Relaxed structures from a DFT study of one Pt atom on free-standing monolayer h-BN with a four-atom hole (one N and its three neighbours) whose 6 rim atoms are replaced by O

They can include metastable forms and reference structures, such as a clean host or a free molecule. Learned potentials proposed many of the starting structures, and made any amorphous part.

A slab (B33N29O6Pt), relaxed in r2SCAN+rVV10:
69
Lattice="14.9964 0 0 -7.4982 12.9873 0 0 0 14" pbc="T T F"
N 4.995 0.017 6.041
B 3.713 0.692 6.041
B 6.243 0.745 6.046
N 3.685 2.15 6.045
N 6.234 2.187 6.047
N 8.762 2.189 6.044
N 11.308 2.163 6.035
O -1.2 2.283 6.034
O 1.203 2.282 6.04
B 2.437 2.906 6.043
B 4.961 2.888 6.048
B 7.498 2.908 6.044
B 10.034 2.893 6.036
B 12.562 2.908 6.031
B 0.002 2.951 6.035
N 10.01 4.344 6.03
N -2.487 4.355 6.026
N 0.004 4.386 6.034
N 2.495 4.353 6.046
N 7.5 4.354 6.044
B -1.246 5.091 6.028
B 1.256 5.092 6.04
B 8.754 5.074 6.035
B 11.256 5.071 6.025
N -3.743 6.515 6.022
N -1.244 6.527 6.027
N 1.257 6.528 6.042
N 8.751 6.527 6.033
B -2.493 7.238 6.023
B 0.007 7.245 6.035
B 10.004 7.24 6.025
N -4.983 8.684 6.023
N -2.485 8.676 6.024
N 0.007 8.684 6.038
B -3.728 9.392 6.024
B -1.239 9.403 6.032
B 8.788 9.45 6.037
O -6.138 10.834 6.028
N -3.717 10.829 6.031
N -1.238 10.844 6.037
O 6.188 10.878 6.005
B -4.96 11.545 6.032
B -2.482 11.562 6.036
B 0.004 11.571 6.047
O -4.942 12.919 6.037
N 7.498 0.028 6.05
N 9.999 0.023 6.071
B 8.752 0.747 6.055
B 11.274 0.709 6.053
N 4.991 4.341 6.054
B 3.749 5.073 6.053
B 6.248 5.076 6.056
N 3.756 6.518 6.061
N 6.259 6.531 6.07
B 2.507 7.242 6.054
B 5.005 7.247 6.08
B 7.508 7.275 6.054
N 2.5 8.681 6.061
N 5 8.691 6.106
N 7.518 8.741 6.061
B 1.253 9.405 6.051
B 3.744 9.4 6.096
N 1.245 10.846 6.056
N 3.723 10.837 6.109
B 2.488 11.566 6.079
O 4.934 12.953 6.051
B 6.242 9.434 6.195
B 4.946 11.588 6.193
Pt 6.285 10.934 7.995

A slab (B33N29O6Pt), relaxed in r2SCAN+rVV10:
69
Lattice="14.9964 0 0 -7.4982 12.9873 0 0 0 14" pbc="T T F"
N 7.491 0.001 6.011
B 3.713 0.671 6.034
B 6.239 0.721 6.02
B 8.743 0.721 6.022
B 11.264 0.669 6.048
N 3.694 2.13 6.041
O -1.193 2.207 6.016
N 6.232 2.164 6.033
N 8.752 2.163 6.038
B 4.964 2.868 6.039
B 7.493 2.886 6.041
N 4.99 4.322 6.044
B 3.746 5.052 6.044
B 6.245 5.057 6.047
N -1.254 6.499 6.03
N 1.249 6.503 6.02
N 3.75 6.498 6.032
N 6.252 6.513 6.047
N 11.242 6.493 6.048
B -2.503 7.213 6.029
B -0.003 7.217 6.013
B 2.498 7.216 6.017
B 4.999 7.226 6.036
B 9.994 7.222 6.046
N -4.998 8.668 6.036
N -2.497 8.652 6.011
N -0.004 8.657 5.995
N 2.489 8.655 6.004
N 4.993 8.671 6.032
N 7.495 8.738 6.049
B -3.74 9.371 6.021
B -1.251 9.377 5.999
B 1.241 9.377 5.995
B 3.733 9.373 6.016
B 6.218 9.443 6.044
B 8.773 9.441 6.044
O -6.147 10.822 6.046
N -3.725 10.808 6.018
N -1.247 10.819 5.997
N 1.235 10.818 5.995
N 3.715 10.809 6.017
B -4.967 11.528 6.035
B -2.489 11.539 6.011
B -0.006 11.545 5.999
B 2.477 11.537 6.008
B 4.957 11.527 6.039
O -4.944 12.902 6.041
O 4.929 12.903 6.047
N -2.507 12.981 6.02
N 2.491 12.978 6.02
N 11.286 2.123 6.072
O 1.229 2.255 6.058
B 2.453 2.887 6.054
B 10.021 2.865 6.062
N -2.495 4.33 6.106
N 2.496 4.334 6.058
N 7.495 4.333 6.051
N 10.001 4.319 6.076
N 0.002 4.363 6.088
B 11.249 5.046 6.077
B -1.253 5.063 6.078
B 1.251 5.067 6.055
B 8.747 5.055 6.061
N 8.739 6.512 6.056
B 7.496 7.264 6.05
O 6.138 10.825 6.051
B 0.043 2.93 6.188
B 12.524 2.883 6.207
Pt -1.199 2.111 8.006

A slab (B33N29O6Pt), relaxed in r2SCAN+rVV10:
69
Lattice="14.9964 0 0 -7.4982 12.9873 0 0 0 14" pbc="T T F"
O -1.225 2.236 6.038
O 1.222 2.236 6.038
B 2.452 2.863 6.218
B 12.542 2.863 6.218
B 3.716 0.648 6.31
B 11.278 0.648 6.311
B 6.243 0.698 6.319
B 8.751 0.698 6.319
N 3.692 2.105 6.263
N 6.235 2.14 6.306
N 8.759 2.14 6.306
N 11.302 2.105 6.264
B 4.965 2.844 6.295
B 10.029 2.844 6.295
B -0.001 2.897 6.331
B 7.497 2.863 6.31
N 2.491 4.304 6.32
N 4.99 4.297 6.313
N 7.497 4.309 6.318
N 10.004 4.297 6.313
N 12.502 4.304 6.32
B 3.744 5.025 6.339
B 6.245 5.032 6.328
B 8.749 5.032 6.328
B 11.25 5.025 6.338
N -2.504 12.958 6.328
N -0.001 12.967 6.331
N 2.501 12.958 6.329
N -0.001 4.339 6.388
B -1.249 5.04 6.374
B 1.247 5.04 6.374
N -1.253 6.478 6.398
N 1.25 6.478 6.399
N 3.75 6.47 6.372
N 6.253 6.488 6.351
N 8.741 6.488 6.351
N 11.244 6.471 6.371
B -2.501 7.191 6.388
B -0.001 7.194 6.406
B 2.498 7.191 6.389
B 4.999 7.199 6.368
B 7.497 7.24 6.359
B 9.995 7.199 6.368
N -2.495 8.631 6.392
N -0.001 8.635 6.404
N 2.492 8.631 6.392
N 4.994 8.645 6.38
N 10 8.645 6.379
N 7.497 8.713 6.374
B -3.738 9.349 6.381
B 3.735 9.349 6.382
B -1.247 9.355 6.391
B 1.245 9.355 6.392
B 6.22 9.418 6.379
B 8.774 9.418 6.379
O -6.145 10.8 6.382
N -3.723 10.787 6.37
N -1.243 10.797 6.372
N 1.241 10.797 6.372
N 3.721 10.787 6.371
O 6.143 10.8 6.383
B -4.966 11.504 6.369
B -2.486 11.516 6.358
B -0.001 11.523 6.358
B 2.483 11.516 6.358
B 4.963 11.504 6.37
O -4.944 12.881 6.353
O 4.941 12.881 6.354
Pt -0.001 1.458 7.962

A slab (B33N29O6Pt), relaxed in r2SCAN+rVV10:
69
Lattice="14.9964 0 0 -7.4982 12.9873 0 0 0 14" pbc="T T F"
N 7.497 0.002 6.997
Pt 14.992 0.001 7.017
B 3.725 0.674 7.004
B 6.245 0.722 6.999
B 8.749 0.721 6.996
B 11.27 0.671 6.993
N 3.688 2.131 7
N 11.309 2.128 6.992
N 6.235 2.163 6.998
N 8.761 2.163 6.995
O -1.201 2.278 6.983
O 1.205 2.283 6.986
B 0.001 2.949 6.989
B 2.446 2.892 6.996
B 4.963 2.866 6.999
B 7.498 2.884 6.997
B 10.033 2.865 6.994
B 12.552 2.888 6.989
N -2.494 4.333 6.994
N 2.494 4.335 7.001
N 4.99 4.319 7
N 7.498 4.329 6.998
N 10.006 4.317 6.996
N -0.001 4.374 6.998
B 3.747 5.05 7.002
B 11.248 5.048 6.997
B -1.255 5.072 6.997
B 1.254 5.072 7.001
B 6.246 5.052 7
B 8.749 5.051 6.998
N -1.253 6.505 7
N 1.25 6.505 7.003
N 3.75 6.493 7.004
N 6.253 6.506 7.002
N 8.742 6.506 7.001
N 11.244 6.493 6.999
B -2.502 7.215 7
B -0.002 7.22 7.002
B 2.499 7.214 7.004
B 4.998 7.217 7.003
B 9.996 7.218 7.002
B 7.497 7.256 7.003
N -4.994 8.661 7.004
N -2.493 8.652 7.001
N -0.002 8.658 7.001
N 2.488 8.65 7.004
N 4.989 8.659 7.003
N 7.496 8.729 7.004
B -3.735 9.366 7.003
B -1.247 9.377 7
B 1.243 9.377 7.002
B 3.73 9.364 7.003
B 6.215 9.423 7.001
B 8.776 9.426 7.007
O -6.129 10.808 7.013
N -3.713 10.802 7.004
N -1.241 10.819 7
N 1.237 10.818 7
N 3.707 10.799 7.001
O 6.121 10.803 6.997
B -4.948 11.515 7.01
B -2.481 11.538 7.002
B -0.002 11.546 6.999
B 2.476 11.537 6.999
B 4.942 11.51 6.997
O -4.924 12.891 7.011
O 4.921 12.886 6.992
N -2.499 12.981 7.001
N 2.497 12.979 6.997

A slab (B33N29O6Pt), relaxed in r2SCAN+rVV10:
69
Lattice="14.9964 0 0 -7.4982 12.9873 0 0 0 14" pbc="T T F"
Pt 1.167 2.093 6.004
B -0.072 2.927 7.801
B 2.443 2.881 7.804
N 3.68 2.122 7.943
O -1.26 2.254 7.939
B 12.514 2.886 7.944
N 2.465 4.329 7.891
N 4.965 4.318 7.933
N 12.471 4.333 7.93
N -0.032 4.361 7.889
B 3.717 5.045 7.922
B -1.281 5.066 7.923
B 1.222 5.061 7.904
B 6.219 5.054 7.948
B 11.22 5.051 7.949
N 1.223 6.498 7.945
N 3.724 6.492 7.944
N 7.475 0 7.992
B 3.702 0.668 7.97
B 6.223 0.72 7.987
B 8.728 0.72 7.985
B 11.253 0.67 7.973
N 11.272 2.129 7.966
O 1.164 2.206 7.994
N 6.214 2.162 7.975
N 8.734 2.163 7.976
B 4.945 2.864 7.951
B 7.473 2.885 7.971
B 10.003 2.867 7.967
N 7.471 4.332 7.96
N 9.976 4.321 7.959
B 8.721 5.056 7.96
N -1.28 6.502 7.952
N 6.227 6.511 7.951
N 8.714 6.512 7.958
N 11.216 6.497 7.957
B -2.528 7.215 7.964
B -0.027 7.216 7.959
B 2.473 7.212 7.954
B 4.972 7.221 7.953
B 9.968 7.225 7.962
B 7.47 7.263 7.957
N -2.52 8.654 7.979
N -0.026 8.656 7.978
N 2.466 8.651 7.971
N 4.968 8.667 7.963
N 7.471 8.737 7.961
N 9.974 8.67 7.969
B -3.763 9.372 7.979
B -1.272 9.376 7.986
B 1.22 9.376 7.981
B 3.71 9.37 7.972
B 6.193 9.44 7.963
B 8.749 9.442 7.967
O -6.168 10.824 7.969
N -3.745 10.808 7.986
N -1.265 10.817 7.996
N 1.217 10.818 7.991
N 3.695 10.807 7.979
O 6.116 10.821 7.964
B -4.987 11.526 7.977
B -2.507 11.536 7.993
B -0.024 11.544 7.995
B 2.459 11.537 7.986
B 4.936 11.527 7.971
O -4.96 12.902 7.977
O 4.914 12.901 7.968
N -2.521 12.977 7.991
N 2.477 12.98 7.984
